Relaxed structures from a DFT study of these cases:
- Sb in place of one Si atom in the top plane of the Si-terminated Mo3Si(110) surface
- Sb in place of one Si atom 3.2 Å below the Si-terminated Mo3Si(110) surface

They can include metastable forms, forms that only their symmetry keeps from distorting, and reference structures, such as a clean host or a free molecule. Many lattices were held, and may come from another functional. Learned potentials proposed many of the starting structures, and made any amorphous part.

A slab (36 Mo, 1 Sb and 15 Si atoms), relaxed in rev-vdW-DF2 with the first 16 atoms held:
52
Lattice="8.4742 0 0 -2.8247 7.9895 0 0 0 23.9" pbc="T T F"
Si 0 0 5.5
Si 4.237 0 5.5
Si -1.412 3.995 5.5
Si 2.825 3.995 5.5
Mo 6.356 1.498 6.365
Mo 0.706 2.497 6.365
Mo 0.706 5.493 6.365
Mo 3.531 6.491 6.365
Mo 2.119 0 7.23
Mo 3.531 1.997 7.23
Mo 4.943 3.995 7.23
Mo -2.119 5.992 7.23
Mo 7.768 0.499 8.095
Mo -0.706 3.495 8.095
Mo 2.119 4.494 8.095
Mo 2.119 7.49 8.095
Si 1.408 2.001 8.933
Si 5.652 1.996 8.934
Si 0.001 5.991 8.93
Si 4.232 5.995 8.933
Mo 3.512 0.511 9.83
Mo 3.555 3.478 9.839
Mo 6.338 4.507 9.83
Mo -2.102 7.478 9.826
Mo 6.352 0.005 10.684
Mo 7.762 1.999 10.684
Mo 0.706 3.997 10.661
Mo 2.116 5.991 10.661
Mo 2.109 1.498 11.541
Mo 4.94 5.501 11.541
Mo -0.71 6.494 11.549
Mo 4.96 2.485 11.564
Si 4.231 0.005 12.416
Si 8.448 0.018 12.423
Si 2.827 3.993 12.399
Si 7.055 3.999 12.416
Mo 0.636 2.564 13.259
Mo 0.786 5.436 13.256
Mo 3.444 6.534 13.259
Mo 6.405 1.462 13.373
Mo 2.119 0.007 14.098
Mo 3.502 2.015 14.087
Mo 4.916 4.015 14.087
Mo 6.348 5.989 14.097
Mo 7.916 0.394 15.035
Mo -0.736 3.567 15.047
Mo 2.041 7.494 15.047
Mo 2.175 4.455 15.078
Si 1.354 2.043 15.645
Si 0.053 5.954 15.634
Si 4.174 6.032 15.644
Sb 5.613 2.022 16.114

A slab (36 Mo, 1 Sb and 15 Si atoms), relaxed in rev-vdW-DF2 with the first 16 atoms held:
52
Lattice="8.4742 0 0 -2.8247 7.9895 0 0 0 23.9" pbc="T T F"
Si 0 0 5.5
Si 4.237 0 5.5
Si -1.412 3.995 5.5
Si 2.825 3.995 5.5
Mo 6.356 1.498 6.365
Mo 0.706 2.497 6.365
Mo 0.706 5.493 6.365
Mo 3.531 6.491 6.365
Mo 2.119 0 7.23
Mo 3.531 1.997 7.23
Mo 4.943 3.995 7.23
Mo -2.119 5.992 7.23
Mo 7.768 0.499 8.095
Mo -0.706 3.495 8.095
Mo 2.119 4.494 8.095
Mo 2.119 7.49 8.095
Si 1.41 1.997 8.937
Si 5.641 2.003 8.926
Si 0.011 5.984 8.926
Si 4.236 5.994 8.937
Mo 3.517 0.517 9.836
Mo 3.548 3.484 9.836
Mo 6.335 4.501 9.836
Mo -2.068 7.455 9.795
Mo 6.311 0.014 10.643
Mo 7.74 2.034 10.643
Mo 0.71 3.997 10.674
Mo 2.118 5.988 10.674
Mo -0.654 6.454 11.548
Mo 2.158 1.543 11.563
Mo 4.939 2.499 11.572
Mo 4.914 5.44 11.563
Si 4.232 0.006 12.442
Si 2.826 3.994 12.443
Si 7.055 3.997 12.442
Sb -2.817 7.984 12.465
Mo 6.376 1.484 13.343
Mo 0.639 2.611 13.323
Mo 0.796 5.429 13.318
Mo 3.4 6.517 13.323
Mo 3.526 2.005 14.168
Mo 4.935 3.997 14.168
Mo -2.074 5.939 14.218
Mo -0.642 7.966 14.218
Mo -0.774 3.54 15.146
Mo 2.191 4.444 15.147
Mo 2.055 7.541 15.146
Mo 7.781 0.491 15.2
Si 1.343 2.029 15.694
Si 5.688 1.971 15.727
Si 0.095 5.926 15.722
Si 4.185 6.048 15.694
